Relaxed structures: I-43m Li3NbO4(100) on P4mm PbTiO3(210)

1 cell of Li3NbO4(100) on 2 of PbTiO3(210), with [001] along [001]; the film is strained by +4.2% and −1.1% in the plane and −1.1% along its normal. The learned potential PET-MAD placed the film on the substrate, for up to three pairs of terminations. DFT then relaxed up to 6 Å on each side of the interface, with the rest of the substrate held and the rest of the film rigid, and the same atoms of each slab alone.

The strained slab of I-43m Li3NbO4(100) alone (60 Li, 20 Nb and 80 O atoms), relaxed in r2SCAN+rVV10:
160
Lattice="8.2659 0 0 0 8.7102 0 0 0 32" pbc="T T F"
O 0.21 5.164 6.513
O 0.281 1.317 6.65
O 6.613 7.342 6.647
Li 2.416 1.122 6.714
Li 6.547 1.336 6.668
O 2.299 3.309 6.692
Li 4.395 3.344 6.718
O 6.653 3.384 6.659
Li 2.54 5.338 6.678
O 4.634 5.336 6.67
Li 4.567 7.673 6.716
Li 0.221 7.984 6.689
O 4.495 1.099 6.827
O 2.429 7.689 6.803
Nb 0.428 3.197 6.94
Nb 6.502 5.485 6.918
Nb 2.288 7.485 8.63
Nb 4.611 1.251 8.675
Li 0.203 1.038 8.834
O 6.473 1.093 8.819
O 4.466 3.131 8.835
O 0.374 3.289 8.781
Li 2.465 3.461 8.832
Li 4.441 5.253 8.813
O 6.568 5.425 8.761
O 2.421 5.6 8.787
O 0.425 7.672 8.789
Li 6.68 7.686 8.786
O 2.494 0.967 8.869
O 4.411 7.766 8.858
Li 6.562 3.302 8.982
Li 0.349 5.414 9.007
O 4.399 0.952 10.795
Li 6.683 1.02 10.848
Li 0.342 3.315 10.782
Li 4.447 3.469 10.845
Li 2.448 5.277 10.835
Li 6.559 5.411 10.768
O 4.458 5.603 10.85
Li 0.218 7.693 10.834
O 2.501 7.764 10.777
O 0.436 1.058 10.867
O 2.436 3.116 10.862
O 6.457 7.659 10.857
Nb 2.299 1.237 10.992
O 6.561 3.31 10.957
O 0.343 5.42 10.955
Nb 4.594 7.482 10.991
Nb 6.429 3.119 12.811
Nb 0.469 5.599 12.813
O 2.418 1.059 12.851
O 4.568 3.296 12.942
O 2.332 5.423 12.94
O 4.481 7.664 12.854
Li 0.327 0.906 12.963
O 6.569 1.243 12.951
Li 2.548 3.337 12.963
O 0.274 3.417 13.015
O 6.624 5.305 13.018
Li 4.351 5.382 12.963
O 0.331 7.477 12.953
Li 6.572 7.819 12.962
Li 4.451 1.044 13.076
Li 2.447 7.673 13.075
Li 2.438 1.037 14.861
O 6.642 3.397 14.923
O 0.256 5.322 14.923
Li 4.458 7.689 14.863
Li 6.584 0.912 14.977
O 0.341 1.246 14.991
O 2.332 3.308 14.994
Li 4.348 3.315 14.977
Li 2.556 5.397 14.976
O 4.566 5.411 14.994
O 6.56 7.478 14.991
Li 0.317 7.807 14.975
O 4.47 1.071 15.086
Nb 0.472 3.123 15.13
Nb 6.425 5.601 15.127
O 2.429 7.651 15.086
Nb 4.603 1.244 16.948
Nb 2.296 7.474 16.946
O 0.348 3.309 16.989
O 6.551 5.414 16.986
Li 0.218 1.027 17.097
O 6.465 1.068 17.075
O 4.464 3.122 17.088
Li 2.439 3.463 17.097
Li 4.46 5.261 17.098
O 2.436 5.598 17.086
O 0.435 7.651 17.077
Li 6.681 7.692 17.098
O 2.491 0.95 17.153
Li 6.58 3.318 17.21
Li 0.318 5.399 17.21
O 4.407 7.773 17.15
Li 0.325 3.334 18.997
Li 6.571 5.392 18.996
O 4.388 0.967 19.058
Li 6.689 1.042 19.111
O 0.433 1.056 19.129
O 2.427 3.123 19.125
Li 4.449 3.452 19.11
Li 2.451 5.267 19.112
O 4.474 5.601 19.126
Li 0.215 7.67 19.111
O 6.465 7.663 19.129
O 2.509 7.752 19.058
O 6.562 3.296 19.221
O 0.337 5.426 19.221
Nb 2.292 1.246 19.262
Nb 4.605 7.478 19.265
O 2.418 1.059 21.121
Nb 6.429 3.119 21.081
Nb 0.469 5.599 21.083
O 4.481 7.664 21.124
Li 0.316 0.893 21.237
O 6.567 1.242 21.218
Li 2.536 3.344 21.228
O 4.566 3.302 21.2
O 2.333 5.418 21.2
Li 4.362 5.372 21.229
O 0.331 7.477 21.22
Li 6.581 7.818 21.239
Li 4.462 1.049 21.302
O 0.265 3.418 21.279
O 6.634 5.305 21.281
Li 2.437 7.664 21.301
Li 2.416 1.046 23.08
Li 4.483 7.663 23.079
Li 4.335 3.329 23.229
O 6.634 3.394 23.199
O 0.266 5.324 23.201
Li 2.568 5.382 23.231
Li 6.595 0.911 23.265
O 4.471 1.105 23.294
O 0.345 1.233 23.263
O 2.34 3.311 23.253
O 4.562 5.41 23.255
O 6.555 7.485 23.27
O 2.431 7.612 23.294
Li 0.306 7.803 23.267
Nb 0.48 3.116 23.407
Nb 6.422 5.601 23.412
Nb 4.508 1.189 25.137
Nb 2.393 7.525 25.137
O 0.369 3.313 25.245
O 6.534 5.396 25.248
Li 6.535 3.237 25.343
Li 0.37 5.464 25.343
O 2.515 0.881 25.442
Li 0.359 0.981 25.366
O 6.381 1.055 25.392
O 4.401 3.069 25.412
Li 2.45 3.51 25.354
Li 4.451 5.199 25.36
O 2.497 5.645 25.408
O 0.521 7.667 25.392
Li 6.574 7.749 25.368
O 4.377 7.843 25.458

The interface (60 Li, 20 Nb, 146 O, 22 Pb and 22 Ti atoms), relaxed in r2SCAN+rVV10:
270
Lattice="8.2659 0 0 0 8.7102 0 0 0 53.76" pbc="T T F"
O 0.549 2.516 7.269
O 4.681 2.516 7.269
Ti 2.258 2.722 7.726
Ti 6.391 2.722 7.726
O 2.388 7.176 7.661
O 6.521 7.176 7.661
Pb 0.102 8.415 8.313
Pb 4.235 8.415 8.313
O 2.443 4.346 8.4
O 6.576 4.346 8.4
O 2.506 1.66 9.147
O 6.639 1.66 9.147
Ti 2.212 6.16 9.105
Ti 6.345 6.16 9.105
O 0.398 6.185 9.305
O 4.53 6.185 9.305
O 2.563 7.834 10.2
O 6.696 7.834 10.2
Pb 0.036 3.622 10.257
Pb 4.169 3.622 10.257
Ti 2.231 0.823 11.003
Ti 6.364 0.823 11.003
O 0.466 0.871 10.962
O 4.599 0.871 10.962
O 2.557 5.187 11.021
O 6.69 5.187 11.021
O 2.568 2.607 11.838
O 6.701 2.607 11.838
Pb 0.001 6.95 11.83
Pb 4.134 6.95 11.83
O 2.542 0 12.741
O 6.676 0 12.741
O 0.443 4.355 12.741
Ti 2.231 4.355 12.741
O 4.576 4.355 12.741
Ti 6.364 4.355 12.741
Pb 0.016 1.742 13.612
Pb 4.149 1.742 13.612
O 2.542 6.097 13.612
O 6.676 6.097 13.612
O 2.542 3.484 14.483
O 6.676 3.484 14.483
O 0.443 7.839 14.483
Ti 2.231 7.839 14.483
O 4.576 7.839 14.483
Ti 6.364 7.839 14.483
O 2.542 0.871 15.354
O 6.676 0.871 15.354
Pb 0.016 5.226 15.354
Pb 4.149 5.226 15.354
O 0.443 2.613 16.225
Ti 2.231 2.613 16.225
O 4.576 2.613 16.225
Ti 6.364 2.613 16.225
O 2.542 6.968 16.225
O 6.676 6.968 16.225
Pb 0.016 0 17.096
Pb 4.149 0 17.096
O 2.542 4.355 17.096
O 6.676 4.355 17.096
O 2.542 1.742 17.967
O 6.676 1.742 17.967
O 0.443 6.097 17.967
Ti 2.231 6.097 17.967
O 4.576 6.097 17.967
Ti 6.364 6.097 17.967
Pb 0.016 3.484 18.838
Pb 4.149 3.484 18.838
O 2.542 7.839 18.838
O 6.676 7.839 18.838
O 0.443 0.871 19.709
Ti 2.231 0.871 19.709
O 4.576 0.871 19.709
Ti 6.364 0.871 19.709
O 2.542 5.226 19.709
O 6.676 5.226 19.709
Pb 0.026 6.933 20.529
Pb 4.165 6.94 20.542
O 2.553 2.621 20.596
O 6.681 2.624 20.57
O 2.576 0.067 21.443
O 6.72 0.06 21.431
O 0.448 4.33 21.459
Ti 2.21 4.337 21.482
O 4.571 4.345 21.465
Ti 6.339 4.335 21.479
Pb 4.096 1.768 22.306
Pb 8.225 1.768 22.304
O 2.542 6.1 22.258
O 6.686 6.088 22.262
Ti 2.239 7.776 23.11
Ti 6.413 7.769 23.114
O 0.436 7.902 23.102
O 4.594 7.887 23.073
O 6.612 3.435 23.217
O 2.526 3.481 23.285
O 2.53 0.895 24.212
O 6.671 0.878 24.179
Pb 3.954 5.183 24.233
Pb 8.122 5.201 24.277
O 6.715 7.043 24.79
O 2.581 7.051 24.769
Ti 2.203 2.594 25.127
Ti 6.309 2.653 25.053
O 0.407 2.435 25.279
O 4.492 2.455 25.309
Pb 4.358 8.482 25.36
Pb 0.177 8.604 25.422
O 6.607 4.298 25.673
O 2.368 4.414 25.75
O 6.326 2.069 27.118
O 2.548 2.182 27.084
Li 8.207 2.827 27.234
Li 6.314 4.973 27.363
Nb 4.468 2.299 27.67
O 4.3 4.298 27.684
O 0.417 4.669 27.736
Nb 2.291 4.859 27.713
O 2.424 6.694 27.835
Li 2.357 0.191 27.905
O 4.328 0.348 27.877
O 0.224 0.092 27.977
Li 6.395 0.159 27.959
Li 0.226 6.76 28.007
O 6.388 6.841 27.973
Li 4.335 7.127 28.051
O 4.49 2.408 29.57
O 2.359 4.435 29.608
Li 0.313 4.366 29.722
Nb 0.355 0.469 29.794
Li 4.343 4.419 29.823
Nb 6.312 6.56 29.826
O 2.228 0.31 29.903
Li 4.277 0.364 29.872
O 0.191 2.328 29.859
O 6.453 4.703 29.897
Li 2.47 6.835 29.905
O 4.458 6.792 29.948
O 6.528 0.136 29.977
Li 2.376 2.498 30.034
Li 6.457 2.68 29.973
O 0.157 6.89 29.98
Li 2.373 4.537 31.694
Li 4.381 2.492 31.842
O 0.17 0.118 31.857
Li 2.46 0.198 31.902
O 4.465 0.249 31.934
O 6.462 2.293 31.931
Li 0.225 2.685 31.904
Li 6.476 4.395 31.925
O 0.253 4.743 31.919
O 2.242 6.812 31.917
Li 4.235 6.849 31.916
O 6.532 6.92 31.884
O 2.342 2.467 32.008
O 4.377 4.546 32.015
Nb 6.324 0.41 32.058
Nb 0.386 6.611 32.055
O 6.454 0.217 33.913
Nb 2.199 2.278 33.872
Nb 4.506 4.758 33.874
O 0.251 6.822 33.915
Li 4.363 0.064 34.024
O 2.339 0.401 34.013
O 0.338 2.454 34.003
Li 6.585 2.495 34.024
Li 0.122 4.541 34.024
O 6.368 4.582 34.001
O 4.368 6.635 34.014
Li 2.343 6.977 34.023
Li 0.222 0.203 34.137
O 4.31 2.576 34.076
O 2.394 4.463 34.079
Li 6.484 6.831 34.136
Li 6.474 0.196 35.922
Li 0.228 6.847 35.924
Li 2.354 0.07 36.039
Li 0.118 2.474 36.038
O 2.412 2.555 35.985
O 4.292 4.481 35.984
Li 6.593 4.556 36.038
Li 4.353 6.966 36.036
O 0.241 0.23 36.147
O 4.377 0.404 36.052
O 6.369 2.466 36.055
O 0.336 4.569 36.055
O 2.33 6.636 36.052
O 6.465 6.809 36.147
Nb 4.508 2.281 36.191
Nb 2.195 4.759 36.188
Nb 0.373 0.402 38.009
O 2.321 4.572 38.048
Nb 6.332 6.633 38.007
O 2.235 0.227 38.136
O 0.235 2.28 38.149
O 4.384 2.467 38.05
O 6.472 4.756 38.148
O 4.471 6.809 38.138
O 6.527 0.108 38.214
Li 4.255 0.186 38.159
Li 6.476 2.622 38.158
Li 0.23 4.42 38.159
O 0.177 6.931 38.211
Li 2.452 6.851 38.159
Li 2.351 2.476 38.272
Li 4.355 4.558 38.272
O 0.159 0.126 40.119
Li 4.361 2.492 40.059
Li 2.341 4.551 40.057
O 6.545 6.911 40.12
Li 2.46 0.2 40.172
O 4.469 0.214 40.19
O 6.463 2.281 40.187
Li 0.22 2.611 40.172
Li 6.487 4.425 40.174
O 0.244 4.759 40.187
O 2.236 6.821 40.19
Li 4.251 6.829 40.173
Nb 6.328 0.404 40.323
O 2.332 2.454 40.282
O 4.374 4.585 40.282
Nb 0.376 6.636 40.326
Nb 2.199 2.278 42.142
Nb 4.506 4.758 42.144
O 6.454 0.217 42.183
O 0.251 6.822 42.185
Li 4.352 0.051 42.298
O 2.338 0.401 42.279
O 0.337 2.46 42.261
Li 6.572 2.502 42.289
O 4.301 2.576 42.34
Li 0.132 4.53 42.29
O 2.404 4.463 42.342
O 6.37 4.577 42.261
O 4.368 6.636 42.281
Li 2.352 6.976 42.3
Li 0.232 0.207 42.363
Li 6.473 6.822 42.362
Li 6.452 0.205 44.141
Li 0.253 6.821 44.14
Li 2.365 0.069 44.326
O 4.381 0.391 44.324
Li 0.105 2.487 44.29
O 6.376 2.469 44.314
O 2.404 2.553 44.26
O 4.302 4.482 44.262
Li 6.604 4.54 44.292
O 0.332 4.568 44.316
O 2.326 6.644 44.331
Li 4.342 6.962 44.328
O 0.242 0.263 44.356
O 6.467 6.771 44.356
Nb 4.516 2.275 44.469
Nb 2.193 4.759 44.473
Nb 0.279 0.348 46.198
Nb 6.429 6.684 46.198
O 4.405 2.472 46.307
O 2.305 4.554 46.309
Li 4.395 0.14 46.427
Li 2.306 2.396 46.404
Li 6.486 2.669 46.415
Li 0.222 4.358 46.422
Li 4.407 4.623 46.404
Li 2.345 6.907 46.429
O 6.551 0.04 46.503
O 2.151 0.213 46.453
O 0.171 2.227 46.473
O 6.533 4.804 46.47
O 4.557 6.826 46.453
O 0.148 7.001 46.519
